Relaxed structures from a DFT study of N on Si's site in free-standing monolayer MoSi2N4

They can include metastable forms and reference structures, such as a clean host or a free molecule. Learned potentials proposed many of the starting structures, and made any amorphous part.

A slab (Mo36N145Si71, charge -1), relaxed in HSE06:
252
Lattice="17.2989 0 0 -8.6494 14.9813 0 0 0 23" pbc="T T F"
N 1.435 0.839 7.945
N 4.32 0.835 7.918
N 7.205 0.834 7.906
N 10.091 0.834 7.905
N 12.977 0.835 7.918
N 15.862 0.839 7.946
N 0.001 3.327 7.919
N 2.886 3.33 7.903
N 5.767 3.33 7.9
N 8.649 3.33 7.897
N 11.531 3.329 7.899
N 14.415 3.328 7.906
N -1.442 5.83 7.896
N 1.444 5.833 7.893
N 4.327 5.83 7.898
N 7.209 5.83 7.897
N 10.091 5.83 7.896
N 12.973 5.829 7.897
N -2.885 8.331 7.899
N 0.001 8.332 7.898
N 2.887 8.334 7.898
N 5.77 8.332 7.904
N 8.65 8.331 7.904
N 11.531 8.33 7.903
N -4.331 10.83 7.916
N -1.444 10.829 7.909
N 1.444 10.83 7.909
N 4.332 10.833 7.915
N 7.212 10.832 7.923
N 10.088 10.831 7.922
N -5.776 13.328 7.94
N -2.89 13.324 7.918
N -0.001 13.322 7.911
N 2.889 13.325 7.918
N 5.777 13.33 7.94
N 8.65 13.329 7.944
Si 2.883 1.669 8.424
Si 5.765 1.667 8.414
Si 8.648 1.666 8.406
Si 11.532 1.666 8.413
Si 14.415 1.668 8.429
Si -1.443 4.164 8.404
Si 1.445 4.167 8.398
Si 4.328 4.165 8.405
Si 7.209 4.164 8.401
Si 10.09 4.164 8.4
Si 12.971 4.163 8.403
Si -2.885 6.664 8.398
Si 0.001 6.665 8.395
Si 2.887 6.668 8.397
Si 5.769 6.665 8.403
Si 8.65 6.664 8.403
Si 11.531 6.663 8.402
Si -4.328 9.163 8.41
Si -1.443 9.163 8.407
Si 1.444 9.164 8.406
Si 4.329 9.166 8.41
Si 7.211 9.164 8.414
Si 10.09 9.163 8.414
Si -5.772 11.661 8.433
Si -2.887 11.659 8.42
Si 0 11.659 8.415
Si 2.887 11.661 8.42
Si 5.772 11.663 8.433
Si 8.65 11.663 8.44
Si -4.33 14.155 8.435
Si -1.444 14.153 8.417
Si 1.443 14.153 8.417
Si 4.329 14.156 8.435
Si -0.001 1.671 8.46
Si -7.213 14.159 8.457
Si 7.214 14.16 8.46
N 5.763 1.664 10.144
N 8.647 1.662 10.136
N 11.53 1.661 10.142
N -1.449 4.162 10.133
N 1.457 4.175 10.128
N 4.332 4.162 10.135
N 7.209 4.164 10.131
N 10.088 4.163 10.13
N 12.967 4.16 10.133
N -2.887 6.667 10.128
N 0.001 6.667 10.126
N 2.891 6.675 10.127
N 5.771 6.665 10.133
N 8.65 6.664 10.133
N 11.531 6.663 10.133
N -4.326 9.161 10.14
N -1.442 9.16 10.138
N 1.443 9.162 10.137
N 4.329 9.165 10.14
N 7.212 9.165 10.144
N 10.09 9.163 10.144
N -2.887 11.656 10.15
N 0 11.655 10.145
N 2.887 11.658 10.15
N -1.445 14.149 10.147
N 1.443 14.149 10.147
N -0.002 1.676 10.197
N 2.881 1.672 10.156
N 14.411 1.662 10.16
N -5.774 11.663 10.162
N 5.775 11.665 10.162
N 8.652 11.67 10.17
N -7.224 14.168 10.193
N -4.334 14.154 10.164
N 4.333 14.153 10.164
N 7.231 14.169 10.194
Mo 0.004 5.006 11.35
Mo 2.877 0.008 11.41
Mo 5.764 0.002 11.383
Mo 8.648 0 11.375
Mo 11.532 0.001 11.383
Mo 14.421 0.007 11.41
Mo 1.469 2.524 11.378
Mo 4.327 2.498 11.384
Mo 7.208 2.5 11.365
Mo 10.086 2.499 11.365
Mo 12.965 2.496 11.379
Mo 15.826 2.514 11.398
Mo 2.9 5.015 11.354
Mo 5.772 4.998 11.364
Mo 8.649 4.997 11.361
Mo 11.527 4.996 11.362
Mo 14.403 5.004 11.353
Mo -4.327 7.493 11.366
Mo -1.442 7.493 11.364
Mo 1.444 7.497 11.363
Mo 4.331 7.5 11.365
Mo 7.211 7.495 11.367
Mo 10.091 7.494 11.367
Mo -5.767 9.989 11.378
Mo -2.884 9.989 11.374
Mo 0 9.989 11.372
Mo 2.885 9.991 11.374
Mo 5.771 9.993 11.378
Mo 8.651 9.995 11.383
Mo -7.209 12.498 11.414
Mo -4.327 12.487 11.389
Mo -1.443 12.485 11.379
Mo 1.442 12.485 11.379
Mo 4.328 12.488 11.39
Mo 7.213 12.498 11.41
Mo 0.011 0.019 11.455
N 2.89 1.673 12.626
N 5.777 1.673 12.6
N 8.647 1.669 12.597
N 11.516 1.671 12.6
N 14.39 1.675 12.628
N -1.469 4.19 12.563
N 1.478 4.221 12.565
N 4.333 4.171 12.6
N 7.211 4.166 12.593
N 10.086 4.165 12.592
N 12.963 4.168 12.595
N -2.884 6.656 12.594
N 0.002 6.656 12.59
N 2.89 6.668 12.594
N 5.771 6.661 12.595
N 8.65 6.659 12.595
N 11.531 6.657 12.595
N -4.322 9.148 12.603
N -1.441 9.15 12.601
N 1.442 9.153 12.601
N 4.327 9.155 12.602
N 7.21 9.153 12.605
N 10.093 9.15 12.606
N -5.762 11.639 12.615
N -2.881 11.648 12.611
N -0.001 11.649 12.607
N 2.881 11.649 12.611
N 5.766 11.644 12.616
N 8.65 11.649 12.629
N -4.323 14.149 12.624
N -1.441 14.149 12.609
N 1.438 14.148 12.609
N 4.321 14.149 12.625
N -0.04 1.797 12.737
N -7.202 14.162 12.671
N 7.21 14.155 12.655
N 0.53 2.296 13.801
Si 5.768 1.656 14.34
Si 8.643 1.659 14.332
Si 11.515 1.655 14.338
Si -1.514 4.117 14.273
Si 4.339 4.148 14.34
Si 12.958 4.144 14.332
Si 1.526 4.164 14.305
Si 7.211 4.16 14.328
Si 10.085 4.159 14.327
Si -2.88 6.633 14.332
Si 0.003 6.631 14.322
Si 2.895 6.656 14.331
Si 5.771 6.656 14.329
Si 8.651 6.657 14.329
Si 11.533 6.651 14.329
Si -4.317 9.135 14.338
Si -1.439 9.14 14.335
Si 1.44 9.144 14.336
Si 4.326 9.15 14.337
Si 7.21 9.154 14.341
Si 10.092 9.151 14.341
Si -2.884 11.644 14.349
Si -0.001 11.643 14.342
Si 2.883 11.646 14.348
Si -1.446 14.142 14.346
Si 1.44 14.141 14.346
Si 2.814 1.609 14.419
Si 14.441 1.596 14.418
Si -5.758 11.63 14.355
Si 5.765 11.647 14.357
Si 8.648 11.665 14.372
Si -4.341 14.149 14.374
Si 4.336 14.146 14.375
Si -7.202 14.176 14.47
Si 7.205 14.215 14.452
N 0.013 3.275 14.561
N 4.362 0.836 14.833
N 7.215 0.828 14.834
N 10.071 0.827 14.834
N 12.911 0.828 14.845
N 5.783 3.328 14.831
N 8.648 3.327 14.827
N 11.513 3.327 14.828
N 14.383 3.319 14.832
N -1.432 5.776 14.817
N 1.453 5.816 14.829
N 4.333 5.823 14.829
N 7.211 5.824 14.828
N 10.09 5.822 14.828
N 12.971 5.815 14.828
N -2.874 8.296 14.833
N 0 8.297 14.829
N 2.883 8.314 14.834
N 5.767 8.316 14.834
N 8.65 8.314 14.836
N 11.535 8.31 14.834
N -4.311 10.787 14.842
N -1.439 10.802 14.839
N 1.437 10.805 14.839
N 4.317 10.801 14.842
N 7.206 10.803 14.847
N 10.092 10.8 14.846
N -2.877 13.304 14.845
N -0.003 13.306 14.841
N 2.872 13.304 14.846
N 2.914 3.33 14.851
N -5.736 13.253 14.858
N 5.746 13.274 14.857
N 8.643 13.295 14.878
N 15.709 0.765 14.995
N 1.633 0.691 15.107

A slab (Mo36N145Si71, charge -2, net moment 1 μB), relaxed in HSE06:
252
Lattice="17.2989 0 0 -8.6494 14.9813 0 0 0 23" pbc="T T F"
N 1.435 0.836 7.932
N 4.311 0.836 7.926
N 7.193 0.834 7.9
N 10.076 0.831 7.88
N 12.962 0.832 7.868
N 15.856 0.837 7.899
N -0.005 3.328 7.899
N 2.876 3.324 7.919
N 5.754 3.329 7.906
N 8.635 3.331 7.886
N 11.517 3.332 7.867
N 14.405 3.336 7.862
N -1.447 5.837 7.868
N 1.437 5.823 7.903
N 4.318 5.823 7.909
N 7.197 5.829 7.897
N 10.078 5.833 7.882
N 12.964 5.838 7.867
N -2.89 8.336 7.88
N -0.003 8.328 7.892
N 2.881 8.322 7.906
N 5.761 8.326 7.906
N 8.641 8.331 7.897
N 11.524 8.335 7.886
N -4.333 10.832 7.9
N -1.448 10.827 7.896
N 1.438 10.822 7.899
N 4.324 10.822 7.906
N 7.207 10.827 7.909
N 10.085 10.831 7.906
N -5.776 13.327 7.926
N -2.896 13.324 7.91
N -0.01 13.319 7.896
N 2.877 13.317 7.892
N 5.767 13.322 7.903
N 8.65 13.326 7.919
Si -0.007 1.669 8.435
Si 5.754 1.666 8.426
Si 8.637 1.666 8.401
Si 11.52 1.666 8.382
Si 14.404 1.669 8.379
Si -1.451 4.169 8.379
Si 1.434 4.158 8.423
Si 4.315 4.159 8.427
Si 7.196 4.163 8.408
Si 10.078 4.166 8.389
Si 12.961 4.169 8.372
Si -2.891 6.668 8.382
Si -0.006 6.661 8.399
Si 2.877 6.656 8.419
Si 5.758 6.66 8.418
Si 8.639 6.664 8.404
Si 11.522 6.668 8.389
Si -4.332 9.165 8.401
Si -1.447 9.161 8.402
Si 1.438 9.157 8.412
Si 4.321 9.157 8.42
Si 7.202 9.162 8.418
Si 10.084 9.165 8.408
Si -5.773 11.662 8.426
Si -2.89 11.659 8.416
Si -0.005 11.655 8.41
Si 2.88 11.654 8.412
Si 5.765 11.658 8.419
Si 8.647 11.662 8.427
Si -4.334 14.154 8.439
Si -1.451 14.152 8.416
Si 1.434 14.15 8.402
Si 4.319 14.153 8.399
Si 7.207 14.157 8.423
Si 2.873 1.665 8.452
Si -7.214 14.157 8.452
N 8.638 1.665 10.127
N 11.514 1.663 10.108
N 14.39 1.665 10.1
N 1.436 4.148 10.15
N -1.455 4.183 10.1
N 7.194 4.163 10.135
N 10.075 4.169 10.115
N 12.949 4.176 10.096
N -2.891 6.675 10.108
N -0.005 6.661 10.126
N 2.878 6.65 10.147
N 5.756 6.661 10.145
N 8.633 6.668 10.131
N 11.518 6.669 10.115
N -4.331 9.164 10.127
N -1.443 9.157 10.129
N 1.443 9.155 10.139
N 4.32 9.158 10.147
N 7.201 9.163 10.145
N 10.083 9.166 10.135
N -2.884 11.657 10.142
N -0.002 11.653 10.137
N 2.884 11.651 10.139
N 5.77 11.661 10.147
N -1.446 14.147 10.142
N 1.439 14.149 10.129
N 4.32 14.151 10.126
N 7.217 14.161 10.15
N -0.009 1.67 10.165
N 2.867 1.659 10.181
N 5.756 1.664 10.152
N 4.312 4.152 10.154
N -5.771 11.661 10.152
N 8.651 11.668 10.154
N -7.211 14.165 10.181
N -4.333 14.154 10.165
Mo 10.082 2.502 11.347
Mo 12.951 2.509 11.323
Mo 15.818 2.519 11.32
Mo 11.516 5.004 11.337
Mo 14.393 5.008 11.323
Mo 12.965 7.496 11.347
Mo -0.005 0.02 11.418
Mo 2.878 0.003 11.415
Mo 5.767 0 11.383
Mo 8.649 0.001 11.363
Mo 11.529 0.005 11.353
Mo 14.409 0.011 11.351
Mo 1.422 2.491 11.418
Mo 4.313 2.489 11.398
Mo 7.204 2.499 11.364
Mo -0.013 4.994 11.351
Mo 2.872 4.985 11.378
Mo 5.756 4.992 11.374
Mo 8.638 5 11.356
Mo -1.447 7.491 11.352
Mo 1.435 7.487 11.367
Mo 4.316 7.49 11.379
Mo 7.198 7.496 11.371
Mo 10.08 7.497 11.356
Mo -2.884 9.987 11.363
Mo -0.001 9.986 11.365
Mo 2.881 9.989 11.371
Mo 5.763 9.996 11.379
Mo 8.645 9.997 11.374
Mo 11.529 9.989 11.364
Mo -7.207 12.499 11.398
Mo -4.324 12.484 11.383
Mo -1.44 12.484 11.371
Mo 1.443 12.486 11.365
Mo 4.325 12.492 11.367
Mo 7.21 12.498 11.378
N 14.377 1.698 12.541
N -1.49 4.178 12.541
N 5.786 1.669 12.601
N 8.655 1.67 12.586
N 11.529 1.673 12.573
N 1.429 4.158 12.595
N 4.317 4.16 12.611
N 7.207 4.163 12.593
N 10.085 4.169 12.575
N 12.952 4.174 12.556
N 2.868 6.646 12.607
N -2.892 6.657 12.573
N -0.013 6.651 12.586
N 5.76 6.66 12.604
N 8.641 6.663 12.59
N 11.523 6.659 12.575
N -4.327 9.147 12.586
N -1.441 9.146 12.59
N 1.44 9.152 12.597
N 4.317 9.16 12.607
N 7.203 9.16 12.604
N 10.089 9.155 12.593
N -5.76 11.633 12.601
N -2.874 11.644 12.602
N 0.004 11.65 12.596
N 2.885 11.655 12.597
N 5.769 11.671 12.607
N 8.647 11.66 12.611
N -4.313 14.142 12.624
N -1.43 14.145 12.602
N 1.45 14.154 12.59
N 4.325 14.163 12.586
N 7.204 14.161 12.595
N -0.138 1.744 12.667
N 2.877 1.651 12.657
N -7.199 14.161 12.657
N -0.273 1.822 14.065
Si 5.809 1.654 14.334
Si 8.675 1.663 14.316
Si 11.547 1.672 14.303
Si 14.414 1.712 14.258
Si 1.419 4.023 14.318
Si -1.483 4.14 14.258
Si 4.313 4.13 14.345
Si 7.207 4.161 14.324
Si 10.083 4.167 14.304
Si 12.948 4.177 14.285
Si -2.883 6.642 14.303
Si 0.003 6.614 14.315
Si 2.862 6.608 14.341
Si 5.755 6.653 14.335
Si 8.641 6.663 14.319
Si 11.524 6.662 14.304
Si -4.311 9.134 14.316
Si -1.426 9.133 14.32
Si 1.45 9.136 14.327
Si 4.326 9.154 14.338
Si 7.207 9.168 14.335
Si 10.091 9.157 14.324
Si -5.736 11.621 14.334
Si -2.862 11.635 14.334
Si 0.02 11.64 14.326
Si 2.904 11.655 14.327
Si 5.799 11.696 14.341
Si 8.671 11.677 14.345
Si -1.416 14.139 14.334
Si 1.469 14.147 14.32
Si 4.365 14.169 14.315
Si 7.316 14.238 14.318
Si 2.889 1.57 14.448
Si -4.301 14.135 14.371
Si -7.123 14.192 14.448
N 15.954 1.01 14.652
N -0.105 3.157 14.652
N 7.259 0.824 14.834
N 10.119 0.833 14.823
N 13.001 0.855 14.81
N 5.782 3.325 14.836
N 8.655 3.33 14.823
N 11.523 3.337 14.808
N 14.373 3.354 14.792
N 1.411 5.734 14.83
N -1.447 5.791 14.81
N 4.32 5.808 14.845
N 7.206 5.827 14.834
N 10.086 5.829 14.818
N 12.963 5.831 14.808
N -2.87 8.298 14.823
N 0.011 8.288 14.827
N 2.883 8.294 14.839
N 5.767 8.322 14.843
N 8.648 8.324 14.834
N 11.534 8.317 14.823
N -4.292 10.78 14.833
N -1.415 10.796 14.833
N 1.463 10.807 14.833
N 4.349 10.834 14.839
N 7.221 10.833 14.845
N 10.102 10.809 14.836
N -2.839 13.291 14.846
N 0.034 13.306 14.833
N 2.919 13.325 14.827
N 5.831 13.389 14.83
N 4.435 0.813 14.854
N 2.891 3.294 14.854
N -5.694 13.231 14.854
N 8.684 13.328 14.854
N 1.731 0.665 15.138

A slab (Mo36N145Si71, charge +1), relaxed in rev-vdW-DF2:
252
Lattice="17.4158 0 0 -8.7079 15.0825 0 0 0 23" pbc="T T F"
N 1.45 0.839 8.011
N 4.355 0.839 8.01
N 7.258 0.838 8.015
N 10.158 0.838 8.015
N 13.061 0.838 8.01
N 15.966 0.839 8.011
N 0 3.35 8.011
N 2.905 3.353 8.006
N 5.807 3.352 8.014
N 8.708 3.352 8.019
N 11.609 3.352 8.014
N 14.511 3.353 8.006
N -1.452 5.866 8.01
N 1.452 5.866 8.01
N 4.355 5.867 8.014
N 7.257 5.866 8.02
N 10.159 5.866 8.02
N 13.06 5.867 8.014
N -2.903 8.38 8.015
N 0 8.381 8.011
N 2.903 8.38 8.015
N 5.806 8.379 8.019
N 8.708 8.379 8.02
N 11.61 8.379 8.019
N -4.354 10.892 8.015
N -1.451 10.893 8.014
N 1.451 10.893 8.014
N 4.354 10.892 8.015
N 7.256 10.891 8.014
N 10.16 10.891 8.014
N -5.805 13.406 8.01
N -2.901 13.406 8.011
N 0 13.407 8.014
N 2.901 13.406 8.011
N 5.805 13.406 8.01
N 8.708 13.405 8.006
Si 0 1.676 8.506
Si 2.904 1.677 8.497
Si 5.807 1.676 8.506
Si 8.708 1.676 8.512
Si 11.609 1.676 8.506
Si 14.512 1.677 8.497
Si -1.453 4.19 8.497
Si 1.453 4.19 8.497
Si 4.356 4.191 8.503
Si 7.258 4.19 8.513
Si 10.158 4.19 8.513
Si 13.06 4.191 8.503
Si -2.904 6.705 8.506
Si 0 6.705 8.5
Si 2.904 6.705 8.506
Si 5.806 6.704 8.513
Si 8.708 6.703 8.515
Si 11.61 6.704 8.513
Si -4.354 9.217 8.512
Si -1.451 9.218 8.508
Si 1.451 9.218 8.508
Si 4.354 9.217 8.512
Si 7.257 9.216 8.513
Si 10.159 9.216 8.513
Si -5.805 11.729 8.506
Si -2.902 11.73 8.507
Si 0 11.731 8.508
Si 2.902 11.73 8.508
Si 5.805 11.729 8.506
Si 8.708 11.728 8.503
Si -7.257 14.243 8.497
Si -4.352 14.244 8.5
Si -1.45 14.244 8.507
Si 1.451 14.244 8.508
Si 4.352 14.244 8.501
Si 7.257 14.243 8.497
N 2.9 1.678 10.245
N 14.516 1.678 10.246
N -1.452 4.186 10.246
N 1.452 4.186 10.246
N 0 6.705 10.248
N -7.26 14.246 10.245
N -4.353 14.244 10.247
N 4.353 14.244 10.248
N 7.26 14.246 10.246
N 0 1.676 10.262
N 5.807 1.677 10.254
N 8.708 1.677 10.259
N 11.609 1.677 10.254
N 4.356 4.191 10.251
N 7.257 4.189 10.26
N 10.158 4.189 10.26
N 13.06 4.191 10.251
N -2.904 6.704 10.254
N 2.904 6.704 10.254
N 5.805 6.704 10.26
N 8.708 6.703 10.262
N 11.611 6.704 10.26
N -4.355 9.217 10.259
N -1.452 9.217 10.254
N 1.452 9.217 10.254
N 4.355 9.217 10.259
N 7.256 9.217 10.26
N 10.16 9.217 10.26
N -5.805 11.729 10.254
N -2.903 11.73 10.254
N 0 11.731 10.255
N 2.903 11.73 10.254
N 5.805 11.729 10.254
N 8.708 11.728 10.251
N -1.451 14.245 10.254
N 1.451 14.245 10.254
Mo 0 0.001 11.502
Mo 2.904 -0.001 11.483
Mo 5.804 0 11.497
Mo 8.708 0 11.502
Mo 11.611 0 11.497
Mo 14.512 -0.001 11.483
Mo -1.451 2.513 11.502
Mo 1.451 2.513 11.502
Mo 4.355 2.515 11.492
Mo 7.256 2.513 11.506
Mo 10.16 2.513 11.506
Mo 13.061 2.514 11.492
Mo -2.904 5.028 11.492
Mo 0 5.029 11.483
Mo 2.904 5.028 11.492
Mo 5.806 5.028 11.503
Mo 8.708 5.027 11.507
Mo 11.61 5.028 11.503
Mo -4.353 7.541 11.506
Mo -1.451 7.54 11.497
Mo 1.451 7.54 11.497
Mo 4.353 7.541 11.506
Mo 7.256 7.542 11.507
Mo 10.16 7.542 11.507
Mo -5.804 10.056 11.506
Mo -2.902 10.055 11.502
Mo 0 10.055 11.5
Mo 2.902 10.055 11.502
Mo 5.804 10.056 11.506
Mo 8.708 10.054 11.503
Mo -7.257 12.568 11.492
Mo -4.354 12.57 11.497
Mo -1.452 12.569 11.5
Mo 1.452 12.569 11.5
Mo 4.354 12.57 11.497
Mo 7.257 12.568 11.493
N 2.901 1.675 12.721
N 5.795 1.673 12.747
N 11.621 1.673 12.747
N 14.514 1.676 12.721
N -1.45 4.189 12.721
N 1.45 4.189 12.721
N 4.351 4.188 12.743
N 13.065 4.188 12.743
N -2.895 6.696 12.747
N 0 6.696 12.737
N 2.895 6.696 12.747
N -1.45 9.215 12.745
N 1.45 9.215 12.745
N -5.808 11.741 12.747
N -2.904 11.733 12.745
N 0 11.731 12.745
N 2.904 11.733 12.745
N 5.808 11.741 12.747
N 8.708 11.734 12.743
N -7.257 14.246 12.721
N -4.36 14.248 12.737
N -1.454 14.245 12.745
N 1.454 14.245 12.745
N 4.36 14.248 12.737
N 7.257 14.246 12.721
N 0 1.676 12.809
N 8.708 1.673 12.752
N 7.255 4.188 12.751
N 10.161 4.188 12.751
N 5.803 6.703 12.752
N 8.708 6.703 12.752
N 11.613 6.703 12.751
N -4.352 9.219 12.751
N 4.352 9.219 12.752
N 7.256 9.219 12.752
N 10.16 9.219 12.751
N 0 1.676 14.319
Si 2.855 1.709 14.445
Si 14.56 1.709 14.446
Si -1.457 4.132 14.446
Si 1.457 4.132 14.445
Si -7.309 14.269 14.445
Si 7.309 14.269 14.446
Si 5.782 1.678 14.494
Si 8.708 1.674 14.498
Si 11.634 1.678 14.494
Si 4.361 4.194 14.487
Si 7.257 4.188 14.497
Si 10.159 4.188 14.497
Si 13.055 4.194 14.486
Si -2.893 6.682 14.493
Si 0 6.679 14.478
Si 2.893 6.682 14.494
Si 5.804 6.704 14.497
Si 8.708 6.703 14.498
Si 11.612 6.704 14.497
Si -4.353 9.218 14.498
Si -1.45 9.21 14.49
Si 1.45 9.21 14.49
Si 4.353 9.218 14.498
Si 7.255 9.218 14.497
Si 10.161 9.218 14.497
Si -2.908 11.736 14.49
Si 0 11.731 14.49
Si 2.908 11.736 14.49
Si 5.819 11.75 14.494
Si 8.708 11.723 14.486
Si -5.819 11.75 14.494
Si -1.458 14.247 14.49
Si 1.458 14.247 14.49
Si -4.375 14.257 14.478
Si 4.375 14.257 14.479
N 1.256 0.951 14.869
N 16.159 0.95 14.87
N 0 3.127 14.869
N 7.241 0.841 14.987
N 10.175 0.841 14.987
N 4.289 0.851 14.978
N 13.127 0.851 14.978
N 8.708 3.35 14.994
N 2.903 3.352 14.978
N 5.8 3.351 14.991
N 11.616 3.351 14.991
N 14.513 3.352 14.978
N -1.43 5.803 14.978
N 1.43 5.803 14.978
N 4.35 5.861 14.991
N 7.255 5.864 14.993
N 10.161 5.864 14.993
N 13.066 5.861 14.991
N -2.897 8.364 14.987
N 0 8.357 14.981
N 2.897 8.364 14.988
N 5.804 8.38 14.994
N 8.708 8.381 14.993
N 11.612 8.38 14.994
N -4.364 10.905 14.987
N -1.455 10.891 14.984
N 1.454 10.891 14.984
N 4.364 10.905 14.988
N 7.259 10.898 14.991
N 10.157 10.898 14.991
N -2.922 13.418 14.981
N 0 13.41 14.984
N 2.922 13.418 14.981
N 8.708 13.407 14.978
N -5.849 13.457 14.978
N 5.849 13.456 14.978
